Relaxed structures from a DFT study of In on Zn's site next to Sn on Zn's site in ZnO (P63mc)

They can include metastable forms, forms that only their symmetry keeps from distorting, and reference structures, such as a clean host or a free molecule. Many lattices were held, and may come from another functional. Learned potentials proposed many of the starting structures, and made any amorphous part.

A supercell with the defect (1 In, 70 O, 1 Sn and 68 Zn atoms, charge +1), relaxed in r2SCAN:
140
Lattice="0 11.2078 -5.2115 8.0885 -8.4059 -5.2115 -8.0885 -8.4059 -5.2115" pbc="T T T"
O -0.002 -9.328 -13.655
O 0.034 -3.793 -13.678
Zn -0.013 -7.467 -13.019
Zn -1.602 -4.678 -13.039
Zn 1.648 -4.693 -13.011
Zn 0.091 -1.963 -13.018
Zn -3.215 -1.935 -13.047
Zn 3.253 -1.877 -13.019
O 0.037 -13.096 -11.092
O -1.631 -10.285 -11.066
O -3.24 -7.378 -11.143
O -1.61 -4.648 -11.065
O -3.222 -1.854 -11.07
O 0.012 -1.871 -11.052
O 1.626 0.93 -11.057
O 4.859 0.93 -11.053
O 1.599 -10.272 -11.024
O -0.018 -7.484 -11.035
O 3.229 -7.479 -11.039
O 1.621 -4.681 -11.041
O 3.235 -1.871 -11.043
O -4.86 0.948 -10.963
O -1.548 0.942 -10.899
Zn -1.598 -12.184 -10.539
Zn 3.245 1.877 -10.452
Zn 0.007 -14.951 -10.441
Zn 1.624 -12.15 -10.421
Zn -0.019 -9.345 -10.449
Zn 1.61 -6.55 -10.43
Zn -1.624 -6.513 -10.436
Zn -3.232 -3.733 -10.434
Zn 0.009 -3.744 -10.42
Zn 3.234 -3.739 -10.425
Zn -4.843 -0.972 -10.381
Zn -1.601 -0.993 -10.36
Zn 1.625 -0.933 -10.411
Zn 4.851 -0.935 -10.42
Zn -6.517 1.892 -10.375
Zn 6.477 1.873 -10.445
Zn -3.223 1.906 -10.339
Zn 0.089 1.907 -10.346
O -3.307 -9.017 -8.68
O -1.526 -12.292 -8.539
O 1.594 -6.566 -8.453
O 4.838 -6.551 -8.461
O -4.909 -6.453 -8.454
O -1.591 -6.477 -8.459
O -6.486 -3.694 -8.456
O -3.234 -3.717 -8.456
O 0.012 -3.714 -8.45
O 3.22 1.881 -8.483
O 6.489 1.872 -8.476
O 1.606 4.648 -8.464
O 4.859 4.635 -8.467
O 1.637 -12.15 -8.446
O -0.095 -9.397 -8.408
O 3.206 -9.347 -8.441
O 3.225 -3.75 -8.448
O 6.467 -3.738 -8.448
O -4.854 -0.938 -8.423
O -1.619 -0.941 -8.409
O 1.614 -0.925 -8.437
O 4.841 -0.933 -8.434
O -6.468 1.85 -8.418
O -3.231 1.874 -8.397
O 0.018 1.873 -8.393
O -4.844 4.665 -8.443
O -1.615 4.673 -8.438
Zn 4.85 -4.686 -7.856
Zn 6.475 -1.87 -7.856
Zn 4.85 0.97 -7.9
In -4.803 -10.263 -7.849
Sn -1.809 -10.348 -7.783
Zn 1.626 -10.298 -7.809
Zn 4.833 -10.277 -7.818
Zn 3.226 -7.475 -7.831
Zn -0.023 -7.449 -7.808
Zn -3.254 -7.25 -7.803
Zn 1.605 -4.69 -7.847
Zn -4.872 -4.596 -7.811
Zn -1.607 -4.614 -7.814
Zn -3.239 -1.866 -7.791
Zn 0.008 -1.863 -7.797
Zn 3.218 -1.887 -7.842
Zn -6.486 -1.848 -7.793
Zn -4.849 0.927 -7.798
Zn -1.603 0.933 -7.809
Zn 1.643 0.937 -7.804
Zn -3.229 3.749 -7.791
Zn -0.005 3.739 -7.797
Zn 3.228 3.733 -7.83
Zn -1.62 6.538 -7.805
Zn 1.571 6.487 -7.82
O -6.455 -7.481 -5.854
O 3.231 -7.467 -5.857
O 6.479 -7.471 -5.858
O 1.593 -4.682 -5.868
O 4.854 -4.693 -5.876
O 3.233 3.767 -5.857
O 1.628 6.559 -5.852
O 0.008 9.338 -5.851
O -3.23 -7.471 -5.845
O -0.006 -7.476 -5.842
O -4.845 -4.667 -5.838
O -1.623 -4.67 -5.84
O -3.248 -1.873 -5.822
O -0.019 -1.871 -5.826
O 3.208 -1.881 -5.841
O -1.616 0.935 -5.836
O 1.629 0.95 -5.831
O -3.234 3.739 -5.824
O 0.005 3.752 -5.827
O -1.613 6.547 -5.83
Zn 4.834 -0.854 -5.44
Zn 3.23 -3.777 -5.3
Zn 1.586 -0.914 -5.263
Zn 4.857 -6.555 -5.232
Zn -4.856 -6.529 -5.206
Zn -1.61 -6.527 -5.197
Zn 1.62 -6.538 -5.227
Zn -3.234 -3.739 -5.197
Zn -0.005 -3.741 -5.213
Zn -4.86 -0.936 -5.205
Zn -1.635 -0.927 -5.21
Zn -3.237 1.864 -5.223
Zn -0.003 1.878 -5.228
Zn 3.24 1.903 -5.216
Zn -1.617 4.677 -5.215
Zn 1.622 4.687 -5.217
Zn 0.007 7.476 -5.206
O 3.219 -3.837 -3.296
O 1.555 -0.909 -3.253
O -0.023 1.869 -3.253
O -3.231 -3.738 -3.225
O -0.003 -3.735 -3.236
O -1.647 -0.932 -3.237
Zn -0.063 -1.878 -2.606
Zn -1.632 0.935 -2.621
Zn 1.593 0.986 -2.612
Zn 0.009 3.735 -2.644
